Relaxed point defects in Sr3PdAs2 (Pnma)

Each is one defect in a periodic cell, named by the atoms that it adds and removes. Nearby atoms may have rearranged, and its site needn't be the most stable one. Unless it was free, the lattice is the bulk crystal's, which may come from another functional.

One interstitial C atom (As24CPd12Sr36, charge -1, atomic moments summing to 0.5 μB), loosely relaxed in r2SCAN+rVV10:
73
Lattice="0 0 12.0296 12.1993 0 0 0 13.5111 0" pbc="T T T"
As 9.815 1.137 0.043
As 9.837 5.65 0.039
As 9.833 10.135 0.041
Sr 4.649 5.668 0.648
Sr 4.65 10.12 0.646
Sr 4.634 1.138 0.717
Sr 0.609 1.139 1.396
Sr 0.633 5.658 1.474
Sr 0.632 10.132 1.476
Pd 7.615 1.139 1.619
Pd 7.664 5.648 1.584
Pd 7.664 10.136 1.584
As 6.334 3.42 2.274
Sr 9.532 3.371 2.32
As 6.331 7.895 2.278
Sr 9.561 7.889 2.341
As 6.332 12.372 2.272
Sr 9.531 12.411 2.321
Sr 3.386 3.43 3.469
Sr 3.385 12.356 3.465
As 0.113 3.449 3.687
As 0.224 7.894 3.734
Sr 3.47 7.896 3.679
As 0.112 12.337 3.688
Pd 1.349 1.14 4.195
Pd 1.558 5.656 4.414
Pd 1.556 10.131 4.415
Sr 6.764 5.631 4.522
Sr 6.763 10.161 4.521
Sr 6.5 1.141 4.551
C 3.333 1.135 4.672
Sr 10.649 1.136 5.363
Sr 10.745 5.629 5.372
Sr 10.744 10.155 5.369
As 3.752 5.612 5.907
As 3.751 10.185 5.903
As 8.448 3.401 6.147
As 8.474 7.892 6.123
As 8.441 12.387 6.142
As 3.943 1.142 6.511
Sr 1.512 3.282 6.54
Sr 1.513 12.51 6.538
Sr 1.475 7.897 6.647
Sr 5.443 7.893 7.504
Pd 10.674 3.385 7.595
Sr 5.531 3.489 7.615
Pd 10.686 7.896 7.593
Sr 5.528 12.299 7.613
Pd 10.67 12.401 7.591
As 11.984 1.133 8.258
As 12.022 5.623 8.256
As 12.016 10.168 8.256
Sr 8.739 1.137 8.377
Sr 8.793 5.654 8.401
Sr 8.79 10.136 8.4
Sr 2.663 5.602 9.647
Sr 2.663 10.189 9.644
Sr 2.682 1.142 9.663
As 5.902 1.133 9.849
As 5.897 5.677 9.799
As 5.897 10.112 9.797
Pd 4.529 7.896 10.43
Pd 4.571 3.389 10.512
Sr 11.548 3.388 10.505
Sr 11.567 7.894 10.501
Pd 4.565 12.4 10.511
Sr 11.547 12.396 10.505
Sr 7.556 3.387 11.396
Sr 7.567 7.895 11.396
Sr 7.556 12.406 11.398
As 2.354 7.899 11.901
As 2.371 3.403 11.97
As 2.366 12.386 11.968

One interstitial C atom (As24CPd12Sr36, charge +1, atomic moments summing to 0.5 μB), loosely relaxed in r2SCAN+rVV10:
73
Lattice="0 0 12.0296 12.1993 0 0 0 13.5111 0" pbc="T T T"
As 9.836 5.58 0.165
As 9.837 10.174 0.151
Sr 4.538 1.126 0.612
Sr 4.623 5.633 0.644
Sr 4.628 10.127 0.641
C 9.281 1.15 1.31
Sr 0.542 1.133 1.461
Sr 0.685 5.628 1.499
Sr 0.683 10.138 1.497
Pd 7.61 5.632 1.627
Pd 7.614 10.144 1.619
Pd 7.424 1.13 1.832
As 6.267 3.384 2.299
As 6.333 7.887 2.292
As 6.275 12.391 2.3
Sr 9.569 7.885 2.362
Sr 9.514 3.473 2.62
Sr 9.532 12.298 2.579
As 0.247 3.387 3.746
Sr 3.442 3.36 3.693
As 0.239 7.884 3.742
Sr 3.463 7.876 3.673
As 0.248 12.375 3.743
Sr 3.445 12.392 3.698
Pd 1.539 1.129 4.406
Pd 1.561 5.636 4.428
Pd 1.568 10.134 4.428
Sr 6.757 5.658 4.57
Sr 6.772 10.111 4.568
Sr 6.731 1.123 4.695
Sr 10.765 1.119 5.354
Sr 10.776 5.676 5.402
Sr 10.774 10.092 5.399
As 3.739 5.629 5.944
As 3.744 10.126 5.949
As 3.717 1.12 5.975
As 8.496 3.394 6.061
As 8.473 7.882 6.142
As 8.499 12.372 6.073
Sr 1.47 7.878 6.649
Sr 1.458 3.382 6.662
Sr 1.455 12.382 6.659
Sr 5.43 3.394 7.559
Pd 10.672 3.382 7.576
Sr 5.459 7.879 7.552
Pd 10.651 7.876 7.644
Sr 5.438 12.366 7.563
Pd 10.68 12.375 7.581
Sr 8.766 1.123 8.337
As 11.982 1.127 8.266
As 11.995 5.656 8.281
As 12 10.094 8.276
Sr 8.754 5.607 8.368
Sr 8.76 10.151 8.374
Sr 2.653 1.131 9.652
Sr 2.691 5.648 9.659
Sr 2.692 10.114 9.66
As 5.914 1.123 9.798
As 5.918 5.621 9.797
As 5.918 10.142 9.799
Pd 4.574 3.377 10.455
Sr 11.639 3.485 10.476
Pd 4.582 7.884 10.466
Sr 11.645 12.261 10.473
Pd 4.559 12.387 10.457
Sr 11.544 7.877 10.566
Sr 7.574 3.349 11.447
Sr 7.569 7.883 11.404
Sr 7.562 12.411 11.431
As 10.014 1.107 11.608
As 2.363 3.389 11.909
As 2.373 7.887 11.927
As 2.36 12.379 11.916

One interstitial C atom (As24CPd12Sr36, charge +3, atomic moments summing to 0.5 μB), loosely relaxed in r2SCAN+rVV10:
73
Lattice="0 0 12.0296 12.1993 0 0 0 13.5111 0" pbc="T T T"
As 9.846 5.614 0.135
As 9.848 10.142 0.135
As 9.808 1.119 0.175
Sr 4.803 1.139 0.687
Sr 4.679 5.67 0.668
Sr 4.681 10.104 0.673
Sr 0.616 5.673 1.523
Sr 0.615 10.09 1.522
Pd 7.646 5.63 1.607
Pd 7.653 10.129 1.604
Sr 0.43 1.113 1.702
Pd 7.667 1.122 1.653
As 6.282 3.4 2.294
As 6.317 7.886 2.281
As 6.278 12.364 2.295
Sr 9.52 3.405 2.432
Sr 9.538 7.88 2.373
Sr 9.519 12.347 2.434
As 0.266 3.416 3.734
As 0.221 7.883 3.743
Sr 3.46 7.88 3.711
As 0.262 12.343 3.742
Sr 3.49 3.362 3.811
Sr 3.491 12.402 3.812
Pd 1.55 5.636 4.426
Pd 1.556 10.128 4.428
Pd 1.531 1.128 4.511
Sr 6.78 1.128 4.539
Sr 6.763 5.662 4.535
Sr 6.767 10.11 4.538
Sr 10.731 1.127 5.374
Sr 10.735 5.651 5.402
Sr 10.732 10.109 5.405
As 3.72 1.122 6.005
As 3.7 5.648 5.997
As 3.698 10.121 6.001
As 8.481 3.393 6.085
As 8.479 12.382 6.095
As 8.469 7.883 6.164
Sr 1.406 7.884 6.649
Sr 1.379 3.429 6.655
Sr 1.38 12.338 6.659
Sr 5.483 3.416 7.46
Sr 5.448 7.88 7.508
Sr 5.487 12.336 7.462
Pd 10.621 3.389 7.62
Pd 10.623 12.372 7.618
Pd 10.635 7.88 7.652
Sr 8.703 1.129 8.33
As 11.915 1.127 8.252
As 11.941 5.618 8.332
As 11.944 10.14 8.336
Sr 8.735 5.621 8.406
Sr 8.736 10.148 8.41
Sr 2.796 1.13 9.158
Sr 2.697 5.687 9.486
Sr 2.702 10.085 9.49
As 5.883 1.127 9.783
As 5.858 5.623 9.806
As 5.855 10.144 9.814
Pd 4.621 3.393 10.377
Pd 4.597 7.885 10.436
Pd 4.629 12.383 10.377
Sr 11.494 3.302 10.536
Sr 11.497 12.464 10.531
Sr 11.538 7.88 10.565
Sr 7.597 3.381 11.439
Sr 7.594 7.887 11.416
Sr 7.598 12.384 11.442
As 2.445 2.962 11.592
As 2.445 12.782 11.584
C 2.203 1.116 11.881
As 2.386 7.883 11.894

One interstitial B atom (As24BPd12Sr36, charge +3), relaxed in r2SCAN+rVV10:
73
Lattice="0 0 12.0296 12.1993 0 0 0 13.5111 0" pbc="T T T"
As 9.785 1.119 0.105
As 9.789 5.636 0.11
As 9.791 10.132 0.105
Sr 4.609 10.126 0.632
Sr 4.607 1.079 0.7
Sr 4.604 5.674 0.707
Sr 0.527 0.81 1.377
Sr 0.539 5.95 1.376
Sr 0.646 10.138 1.456
Pd 7.63 1.12 1.606
Pd 7.633 5.617 1.606
Pd 7.587 10.132 1.588
B 1.718 3.373 1.681
As 6.313 3.376 2.261
As 6.278 7.883 2.275
As 6.276 12.383 2.279
Sr 9.552 3.373 2.362
Sr 9.488 7.916 2.358
Sr 9.495 12.351 2.357
As 0.684 3.377 3.316
As 0.202 7.899 3.75
Sr 3.448 7.881 3.702
As 0.203 12.369 3.749
Sr 3.443 12.375 3.707
Sr 3.747 3.382 3.926
Pd 1.485 1.142 4.377
Pd 1.484 5.613 4.377
Pd 1.5 10.132 4.408
Sr 6.799 1.08 4.516
Sr 6.789 5.677 4.509
Sr 6.722 10.135 4.525
Sr 10.698 0.991 5.396
Sr 10.7 5.765 5.396
Sr 10.687 10.139 5.389
As 8.564 3.38 5.95
As 3.678 10.135 5.932
As 3.634 1.114 6.003
As 3.635 5.639 6.008
As 8.422 7.887 6.136
As 8.424 12.381 6.144
Sr 1.359 3.385 6.642
Sr 1.4 7.914 6.664
Sr 1.393 12.356 6.654
Sr 5.433 3.37 7.544
Pd 10.628 3.38 7.529
Sr 5.397 7.902 7.506
Sr 5.409 12.362 7.51
Pd 10.607 7.888 7.621
Pd 10.614 12.386 7.627
As 11.925 1.155 8.295
As 11.917 5.606 8.296
As 11.925 10.135 8.272
Sr 8.697 1.144 8.363
Sr 8.696 5.611 8.355
Sr 8.693 10.139 8.389
Sr 2.642 1.071 9.538
Sr 2.635 5.698 9.532
Sr 2.629 10.131 9.62
As 5.796 1.18 9.795
As 5.798 5.572 9.791
As 5.845 10.128 9.761
Pd 4.554 7.877 10.419
Pd 4.559 12.393 10.418
Pd 4.445 3.383 10.526
Sr 11.432 3.377 10.548
Sr 11.476 7.91 10.5
Sr 11.469 12.351 10.504
Sr 7.516 3.374 11.422
Sr 7.519 7.882 11.399
Sr 7.524 12.384 11.395
As 2.342 7.885 11.846
As 2.345 12.385 11.846
As 2.273 3.374 11.88

One interstitial B atom (As24BPd12Sr36, charge +1), loosely relaxed in r2SCAN+rVV10:
73
Lattice="0 0 12.0296 12.1993 0 0 0 13.5111 0" pbc="T T T"
As 9.834 5.586 0.163
As 9.832 10.17 0.159
Sr 4.545 1.123 0.616
Sr 4.619 5.633 0.645
Sr 4.624 10.128 0.642
B 9.243 1.139 1.271
Sr 0.539 1.13 1.472
Sr 0.674 5.621 1.492
Sr 0.673 10.144 1.493
Pd 7.6 5.657 1.619
Pd 7.608 10.113 1.615
Pd 7.409 1.128 1.926
As 6.297 3.399 2.281
As 6.322 7.887 2.296
As 6.298 12.372 2.284
Sr 9.572 7.882 2.356
Sr 9.488 3.574 2.697
Sr 9.499 12.196 2.678
As 0.257 3.388 3.739
Sr 3.465 3.355 3.679
As 0.241 7.883 3.744
Sr 3.46 7.882 3.67
As 0.258 12.375 3.735
Sr 3.466 12.4 3.691
Pd 1.554 1.13 4.397
Pd 1.569 5.631 4.416
Pd 1.572 10.137 4.42
Sr 6.748 5.673 4.575
Sr 6.758 10.096 4.576
Sr 6.753 1.125 4.741
Sr 10.762 1.122 5.313
Sr 10.792 5.686 5.417
Sr 10.791 10.078 5.416
As 3.749 5.624 5.926
As 3.748 10.129 5.942
As 3.734 1.122 5.966
As 8.508 3.412 6.072
As 8.51 12.355 6.076
As 8.476 7.882 6.157
Sr 1.468 3.379 6.648
Sr 1.466 12.385 6.649
Sr 1.498 7.877 6.658
Sr 5.439 3.396 7.549
Sr 5.453 7.879 7.549
Pd 10.686 3.382 7.571
Sr 5.444 12.36 7.555
Pd 10.692 12.376 7.574
Pd 10.661 7.877 7.657
As 12.007 1.125 8.228
Sr 8.785 1.125 8.336
As 12.004 5.655 8.288
As 12.004 10.095 8.288
Sr 8.758 5.606 8.385
Sr 8.761 10.155 8.391
Sr 2.655 1.13 9.639
Sr 2.681 5.645 9.666
Sr 2.684 10.118 9.661
As 5.913 1.123 9.784
As 5.904 5.624 9.789
As 5.906 10.139 9.793
Pd 4.56 3.374 10.451
Sr 11.628 3.482 10.473
Pd 4.577 7.883 10.465
Sr 11.628 12.27 10.472
Pd 4.554 12.392 10.453
Sr 11.538 7.878 10.581
Sr 7.557 3.379 11.435
Sr 7.577 7.882 11.396
Sr 7.554 12.385 11.428
As 9.932 1.117 11.494
As 2.356 3.38 11.915
As 2.373 7.887 11.936
As 2.352 12.385 11.913

One interstitial B atom (As24BPd12Sr36, charge -1), loosely relaxed in r2SCAN+rVV10:
73
Lattice="0 0 12.0296 12.1993 0 0 0 13.5111 0" pbc="T T T"
As 9.817 1.117 0.001
As 9.83 10.121 0.004
Sr 4.658 5.674 0.602
Sr 4.659 10.089 0.607
Sr 4.631 1.12 0.729
Sr 0.616 1.122 1.349
Sr 0.61 5.657 1.434
Sr 0.61 10.106 1.438
Pd 7.618 1.121 1.577
Pd 7.661 5.636 1.555
Pd 7.664 10.121 1.557
As 6.34 3.411 2.242
As 6.34 12.349 2.247
Sr 9.527 3.349 2.274
As 6.328 7.88 2.255
Sr 9.548 7.876 2.316
Sr 9.528 12.401 2.283
Sr 3.343 3.473 3.342
Sr 3.349 12.291 3.357
As 0.077 3.448 3.647
As 0.216 7.878 3.707
Sr 3.472 7.883 3.652
As 0.081 12.313 3.655
Pd 1.309 1.128 4.155
Pd 1.544 5.655 4.379
Pd 1.539 10.108 4.383
Sr 6.529 1.132 4.514
Sr 6.766 5.602 4.493
Sr 6.767 10.155 4.493
B 3.19 1.13 4.748
Sr 10.656 1.124 5.346
Sr 10.725 5.613 5.345
Sr 10.729 10.139 5.344
As 3.747 5.592 5.859
As 3.745 10.165 5.868
As 8.44 3.391 6.142
As 8.465 7.878 6.102
As 8.44 12.371 6.141
As 3.997 1.117 6.538
Sr 1.505 3.28 6.507
Sr 1.498 12.483 6.511
Sr 1.478 7.879 6.625
Sr 5.43 7.872 7.473
Pd 10.67 3.368 7.572
Sr 5.525 3.471 7.593
Pd 10.685 7.879 7.564
Sr 5.527 12.283 7.595
Pd 10.671 12.387 7.574
As 11.999 1.122 8.248
As 12.026 5.604 8.224
As 12.023 10.149 8.226
Sr 8.739 1.125 8.363
Sr 8.796 5.643 8.376
Sr 8.795 10.113 8.378
Sr 2.662 5.585 9.625
Sr 2.662 10.171 9.621
Sr 2.701 1.125 9.669
As 5.894 5.661 9.764
As 5.897 10.09 9.763
As 5.917 1.12 9.871
Pd 4.527 7.879 10.391
Pd 4.563 3.372 10.496
Sr 11.547 3.373 10.48
Sr 11.568 7.881 10.471
Pd 4.563 12.382 10.494
Sr 11.545 12.373 10.478
Sr 7.548 3.374 11.373
Sr 7.566 7.882 11.37
Sr 7.549 12.385 11.377
As 2.345 7.883 11.865
As 2.371 3.403 11.961
As 9.822 5.639 12.02
As 2.367 12.357 11.957

One interstitial B atom (As24BPd12Sr36, atomic moments summing to 0.4 μB), loosely relaxed in r2SCAN+rVV10:
73
Lattice="0 0 12.0296 12.1993 0 0 0 13.5111 0" pbc="T T T"
As 9.816 1.117 0.004
As 9.832 5.634 0.025
As 9.829 10.125 0.026
Sr 4.669 5.672 0.599
Sr 4.668 10.086 0.597
Sr 4.651 1.122 0.694
Sr 0.61 1.124 1.306
Sr 0.616 5.66 1.43
Sr 0.616 10.102 1.427
Pd 7.632 1.124 1.584
Pd 7.663 5.631 1.563
Pd 7.661 10.126 1.563
As 6.328 7.88 2.249
Sr 9.536 3.347 2.285
As 6.338 3.398 2.253
Sr 9.551 7.878 2.313
As 6.339 12.362 2.258
Sr 9.535 12.404 2.286
Sr 3.351 3.515 3.342
Sr 3.354 12.245 3.349
As 0.111 3.425 3.676
As 0.215 7.879 3.705
Sr 3.472 7.879 3.657
As 0.111 12.335 3.676
Pd 1.32 1.124 4.104
Pd 1.52 5.653 4.375
Pd 1.519 10.107 4.378
Sr 6.593 1.126 4.522
Sr 6.757 5.609 4.494
Sr 6.759 10.15 4.496
B 3.159 1.127 4.778
Sr 10.638 1.121 5.349
Sr 10.72 5.616 5.344
Sr 10.723 10.137 5.347
As 3.737 5.589 5.848
As 3.737 10.17 5.853
As 8.441 3.384 6.136
As 8.468 7.879 6.093
As 8.442 12.372 6.133
As 3.959 1.124 6.549
Sr 1.485 3.322 6.534
Sr 1.484 12.441 6.536
Sr 1.48 7.879 6.625
Sr 5.427 7.876 7.46
Pd 10.665 3.367 7.575
Sr 5.53 3.488 7.589
Pd 10.68 7.88 7.567
Sr 5.532 12.265 7.591
Pd 10.665 12.387 7.576
As 12.004 1.12 8.244
As 12.012 5.611 8.226
As 12.014 10.144 8.23
Sr 8.742 1.121 8.379
Sr 8.781 5.644 8.374
Sr 8.78 10.116 8.378
Sr 2.658 5.594 9.626
Sr 2.658 10.165 9.625
Sr 2.695 1.126 9.677
As 5.91 1.121 9.838
As 5.896 5.661 9.757
As 5.895 10.092 9.756
Pd 4.535 7.878 10.386
Pd 4.568 3.378 10.483
Sr 11.542 3.385 10.489
Sr 11.556 7.877 10.482
Pd 4.567 12.379 10.479
Sr 11.542 12.364 10.487
Sr 7.55 3.375 11.378
Sr 7.585 7.88 11.36
Sr 7.547 12.386 11.378
As 2.352 7.88 11.868
As 2.381 3.406 11.957
As 2.38 12.358 11.953

One interstitial B atom (As24BPd12Sr36, charge +2, atomic moments summing to 0.4 μB), loosely relaxed in r2SCAN+rVV10:
73
Lattice="0 0 12.0296 12.1993 0 0 0 13.5111 0" pbc="T T T"
As 9.782 1.116 0.09
As 9.784 5.636 0.097
As 9.779 10.132 0.09
Sr 4.596 10.127 0.64
Sr 4.551 1.144 0.722
Sr 4.548 5.597 0.721
Sr 0.552 0.893 1.381
Sr 0.545 5.877 1.384
Sr 0.638 10.136 1.446
Pd 7.621 1.123 1.609
Pd 7.623 5.62 1.611
Pd 7.579 10.13 1.582
B 2.089 3.399 1.756
As 6.338 3.374 2.278
Sr 9.572 3.372 2.34
As 6.264 7.87 2.273
Sr 9.491 7.912 2.337
As 6.267 12.392 2.276
Sr 9.495 12.353 2.334
As 0.699 3.378 3.267
As 0.194 7.895 3.737
Sr 3.435 7.87 3.699
As 0.195 12.377 3.736
Sr 3.436 12.387 3.693
Sr 3.77 3.383 4.014
Pd 1.52 1.136 4.378
Pd 1.506 5.619 4.383
Pd 1.503 10.134 4.398
Sr 6.785 1.083 4.521
Sr 6.783 5.673 4.518
Sr 6.722 10.136 4.518
Sr 10.718 1.013 5.376
Sr 10.717 5.744 5.376
Sr 10.686 10.137 5.382
As 3.682 10.133 5.92
As 3.645 1.094 6.033
As 8.55 3.379 5.967
As 3.64 5.663 6.04
As 8.42 7.89 6.128
As 8.422 12.38 6.132
Sr 1.36 3.381 6.606
Sr 1.397 7.912 6.657
Sr 1.4 12.361 6.653
Pd 10.625 3.381 7.519
Sr 5.396 7.896 7.528
Sr 5.4 12.364 7.528
Sr 5.423 3.373 7.553
Pd 10.602 7.889 7.611
Pd 10.61 12.384 7.614
As 11.923 1.144 8.274
Sr 8.696 5.623 8.348
As 11.917 5.614 8.275
As 11.923 10.135 8.272
Sr 8.7 1.134 8.352
Sr 8.69 10.137 8.396
Sr 2.637 1.076 9.549
Sr 2.636 5.683 9.543
Sr 2.62 10.137 9.636
As 5.81 1.173 9.801
As 5.811 5.576 9.802
As 5.832 10.129 9.773
Pd 4.535 7.866 10.441
Pd 4.538 12.402 10.442
Pd 4.414 3.38 10.526
Sr 11.394 3.377 10.508
Sr 11.473 7.901 10.506
Sr 11.474 12.36 10.508
Sr 7.504 3.376 11.429
Sr 7.494 7.864 11.401
Sr 7.497 12.398 11.398
As 2.175 3.367 11.81
As 2.328 7.876 11.857
As 2.332 12.392 11.862

One interstitial Co atom (As24CoPd12Sr36, charge +3), relaxed in r2SCAN+rVV10:
73
Lattice="0 0 12.0296 12.1993 0 0 0 13.5111 0" pbc="T T T"
As 9.791 10.124 0.133
As 9.712 1.288 0.199
As 9.714 5.441 0.227
Sr 4.639 1.099 0.556
Sr 4.633 5.636 0.553
Sr 4.627 10.12 0.627
Co 8.813 3.358 0.801
Sr 0.632 1.159 1.544
Sr 0.647 10.125 1.502
Pd 7.659 1.105 1.588
Sr 0.644 5.581 1.551
Pd 7.641 5.623 1.593
Pd 7.6 10.123 1.584
As 6.656 3.361 1.977
As 6.373 7.82 2.222
As 6.375 12.422 2.218
Sr 9.547 7.914 2.464
Sr 9.559 12.335 2.455
Sr 9.598 3.421 3.16
Sr 3.52 3.374 3.594
Sr 3.459 7.865 3.573
Sr 3.46 12.376 3.566
As 0.342 3.361 3.841
As 0.244 7.865 3.759
As 0.245 12.377 3.755
Pd 1.604 1.102 4.423
Pd 1.601 5.627 4.435
Pd 1.564 10.124 4.388
Sr 6.779 10.127 4.504
Sr 6.783 1.039 4.565
Sr 6.763 5.701 4.573
Sr 10.804 10.123 5.409
Sr 10.854 1.027 5.457
Sr 10.871 5.708 5.483
As 3.788 1.114 5.807
As 3.78 5.624 5.82
As 3.757 10.126 5.803
As 8.453 3.374 6.143
As 8.513 7.893 6.06
As 8.512 12.351 6.063
Sr 1.512 3.363 6.706
Sr 1.522 7.902 6.663
Sr 1.519 12.349 6.657
Sr 5.351 3.364 7.422
Sr 5.394 7.924 7.454
Sr 5.399 12.323 7.452
Pd 10.63 3.364 7.641
Pd 10.689 7.895 7.661
Pd 10.689 12.353 7.655
Sr 8.698 1.055 8.276
Sr 8.697 5.684 8.274
Sr 8.732 10.125 8.341
As 11.977 10.126 8.335
As 11.93 1.117 8.363
As 11.925 5.616 8.371
As 5.763 1.046 9.642
As 5.77 5.689 9.639
Sr 2.553 1.094 9.733
Sr 2.558 5.649 9.715
Sr 2.592 10.128 9.733
As 5.842 10.123 9.738
Pd 4.411 3.374 10.352
Pd 4.497 7.893 10.408
Pd 4.496 12.359 10.411
Sr 11.517 3.37 10.555
Sr 11.52 7.879 10.593
Sr 11.518 12.373 10.589
Sr 7.346 3.369 10.8
Sr 7.507 7.893 11.334
Sr 7.507 12.354 11.327
As 2.37 3.372 12.008
As 2.355 7.873 11.985
As 2.359 12.38 11.99

One interstitial Co atom (As24CoPd12Sr36, charge +1, atomic moments summing to 1.9 μB), loosely relaxed in r2SCAN+rVV10:
73
Lattice="0 0 12.0296 12.1993 0 0 0 13.5111 0" pbc="T T T"
As 9.817 1.17 0.091
As 9.85 5.646 0.13
As 9.816 10.124 0.087
Sr 4.645 5.646 0.637
Sr 4.581 1.118 0.691
Sr 4.582 10.177 0.69
Sr 0.554 1.473 1.409
Sr 0.55 9.826 1.406
Sr 0.685 5.651 1.487
Pd 7.649 1.139 1.605
Pd 7.633 5.647 1.602
Pd 7.649 10.157 1.605
Co 1.75 12.403 1.824
As 6.302 3.389 2.277
As 6.303 7.911 2.278
As 6.361 12.405 2.295
Sr 9.608 12.403 2.312
Sr 9.511 3.421 2.394
Sr 9.514 7.876 2.391
As 0.361 12.405 3.64
Sr 3.473 3.374 3.695
Sr 3.473 7.922 3.696
As 0.234 3.42 3.775
As 0.234 7.88 3.773
Sr 3.755 12.408 3.982
Pd 1.576 1.116 4.367
Pd 1.569 5.649 4.423
Pd 1.578 10.183 4.363
Sr 6.835 1.183 4.534
Sr 6.759 5.65 4.528
Sr 6.838 10.118 4.534
Sr 10.776 1.173 5.38
Sr 10.747 5.65 5.384
Sr 10.778 10.122 5.382
As 3.739 5.65 5.937
As 3.71 1.176 6.043
As 3.709 10.122 6.042
As 8.49 3.399 6.098
As 8.49 7.898 6.101
As 8.538 12.404 6.073
Sr 1.453 3.411 6.661
Sr 1.448 7.889 6.656
Sr 1.43 12.407 6.672
Sr 5.469 3.415 7.517
Sr 5.473 7.878 7.517
Pd 10.658 3.396 7.6
Pd 10.66 7.9 7.602
Sr 5.512 12.403 7.559
Pd 10.677 12.403 7.612
As 11.979 1.143 8.287
As 11.977 5.648 8.276
As 11.981 10.154 8.287
Sr 8.767 1.146 8.379
Sr 8.747 5.649 8.361
Sr 8.768 10.148 8.382
Sr 2.687 1.198 9.568
Sr 2.675 5.647 9.626
Sr 2.688 10.105 9.569
As 5.899 1.14 9.785
As 5.903 5.646 9.766
As 5.898 10.155 9.783
Pd 4.586 3.393 10.436
Pd 4.587 7.902 10.434
Pd 4.583 12.404 10.425
Sr 11.523 3.428 10.489
Sr 11.521 7.863 10.49
Sr 11.55 12.401 10.579
Sr 7.56 3.403 11.404
Sr 7.56 7.896 11.403
Sr 7.563 12.405 11.401
As 2.342 12.405 11.668
As 2.374 3.429 11.867
As 2.376 7.874 11.867

One interstitial Co atom (As24CoPd12Sr36, charge -1), loosely relaxed in r2SCAN+rVV10:
73
Lattice="0 0 12.0296 12.1993 0 0 0 13.5111 0" pbc="T T T"
As 9.804 1.166 0.055
As 9.842 5.646 0.12
As 9.806 10.125 0.054
Sr 4.627 5.644 0.644
Sr 4.52 1.05 0.701
Sr 4.526 10.237 0.696
Sr 0.615 1.33 1.435
Sr 0.633 9.977 1.424
Sr 0.676 5.657 1.482
Pd 7.635 1.142 1.598
Pd 7.638 5.646 1.602
Pd 7.64 10.149 1.595
Co 1.849 12.424 1.876
As 6.296 3.382 2.279
As 6.299 7.915 2.278
As 6.4 12.402 2.291
Sr 9.634 12.403 2.26
Sr 9.531 3.392 2.38
Sr 9.536 7.899 2.381
Sr 3.464 3.347 3.687
Sr 3.46 7.944 3.677
As 0.313 12.404 3.653
As 0.239 3.414 3.756
As 0.235 7.891 3.758
Sr 3.688 12.405 3.879
Pd 1.601 1.114 4.37
Pd 1.577 5.647 4.419
Pd 1.603 10.18 4.376
Sr 6.824 1.148 4.54
Sr 6.763 5.654 4.522
Sr 6.824 10.146 4.537
Sr 10.8 1.13 5.359
Sr 10.752 5.649 5.363
Sr 10.802 10.166 5.36
As 3.747 5.652 5.936
As 3.735 1.172 6.03
As 3.733 10.126 6.032
As 8.489 3.398 6.088
As 8.491 7.902 6.089
As 8.504 12.403 6.132
Sr 1.456 3.38 6.647
Sr 1.454 7.925 6.641
Sr 1.461 12.409 6.659
Sr 5.468 3.396 7.535
Sr 5.465 7.897 7.534
Pd 10.66 3.399 7.594
Pd 10.662 7.899 7.596
Sr 5.478 12.404 7.552
Pd 10.685 12.406 7.615
As 11.978 1.151 8.298
As 11.985 5.651 8.278
As 11.979 10.145 8.296
Sr 8.767 1.153 8.389
Sr 8.748 5.65 8.356
Sr 8.77 10.146 8.384
Sr 2.686 1.168 9.601
Sr 2.672 5.653 9.649
Sr 2.69 10.123 9.6
As 5.908 1.155 9.789
As 5.9 5.646 9.77
As 5.914 10.136 9.784
Pd 4.571 12.407 10.422
Pd 4.562 3.386 10.459
Sr 11.537 3.41 10.518
Pd 4.57 7.91 10.462
Sr 11.548 7.891 10.523
Sr 11.535 12.396 10.562
Sr 7.541 3.388 11.405
Sr 7.539 7.907 11.41
Sr 7.545 12.405 11.389
As 2.291 12.396 11.69
As 2.356 3.423 11.879
As 2.37 7.873 11.889

One interstitial Co atom (As24CoPd12Sr36, atomic moments summing to 1.2 μB), loosely relaxed in r2SCAN+rVV10:
73
Lattice="0 0 12.0296 12.1993 0 0 0 13.5111 0" pbc="T T T"
As 9.808 1.169 0.066
As 9.84 5.645 0.128
As 9.809 10.125 0.065
Sr 4.632 5.646 0.64
Sr 4.572 1.091 0.681
Sr 4.568 10.205 0.683
Sr 0.575 1.412 1.408
Sr 0.576 9.887 1.408
Sr 0.68 5.652 1.478
Pd 7.646 1.146 1.601
Pd 7.631 5.647 1.602
Pd 7.646 10.15 1.6
Co 1.794 12.404 1.881
As 6.298 3.384 2.28
As 6.299 7.914 2.279
As 6.39 12.404 2.289
Sr 9.62 12.403 2.274
Sr 9.522 3.405 2.383
Sr 9.524 7.888 2.38
Sr 3.473 3.377 3.698
Sr 3.472 7.922 3.698
As 0.324 12.406 3.682
As 0.235 3.414 3.758
As 0.234 7.884 3.757
Sr 3.717 12.401 3.927
Pd 1.596 1.127 4.371
Pd 1.573 5.649 4.418
Pd 1.589 10.169 4.369
Sr 6.819 1.153 4.532
Sr 6.755 5.652 4.516
Sr 6.818 10.147 4.534
Sr 10.79 1.143 5.365
Sr 10.759 5.65 5.374
Sr 10.792 10.15 5.367
As 3.743 5.648 5.939
As 3.728 1.175 6.03
As 3.723 10.123 6.031
As 8.491 3.397 6.086
As 8.492 7.9 6.089
As 8.521 12.404 6.111
Sr 1.456 7.899 6.648
Sr 1.457 3.401 6.65
Sr 1.471 12.406 6.674
Sr 5.457 3.402 7.529
Sr 5.46 7.892 7.526
Sr 5.486 12.402 7.546
Pd 10.66 3.397 7.593
Pd 10.662 7.902 7.595
Pd 10.686 12.403 7.615
As 11.985 1.147 8.291
As 11.978 5.649 8.275
As 11.986 10.149 8.294
Sr 8.77 1.153 8.385
Sr 8.752 5.651 8.356
Sr 8.767 10.144 8.388
Sr 2.701 1.175 9.598
Sr 2.674 5.649 9.632
Sr 2.702 10.126 9.598
As 5.91 1.149 9.783
As 5.902 5.645 9.764
As 5.908 10.145 9.784
Pd 4.575 3.391 10.449
Pd 4.576 7.904 10.448
Pd 4.569 12.405 10.437
Sr 11.532 3.421 10.51
Sr 11.532 7.868 10.51
Sr 11.525 12.402 10.566
Sr 7.543 3.397 11.409
Sr 7.545 7.901 11.407
Sr 7.547 12.407 11.396
As 2.318 12.408 11.715
As 2.367 3.427 11.87
As 2.369 7.876 11.869
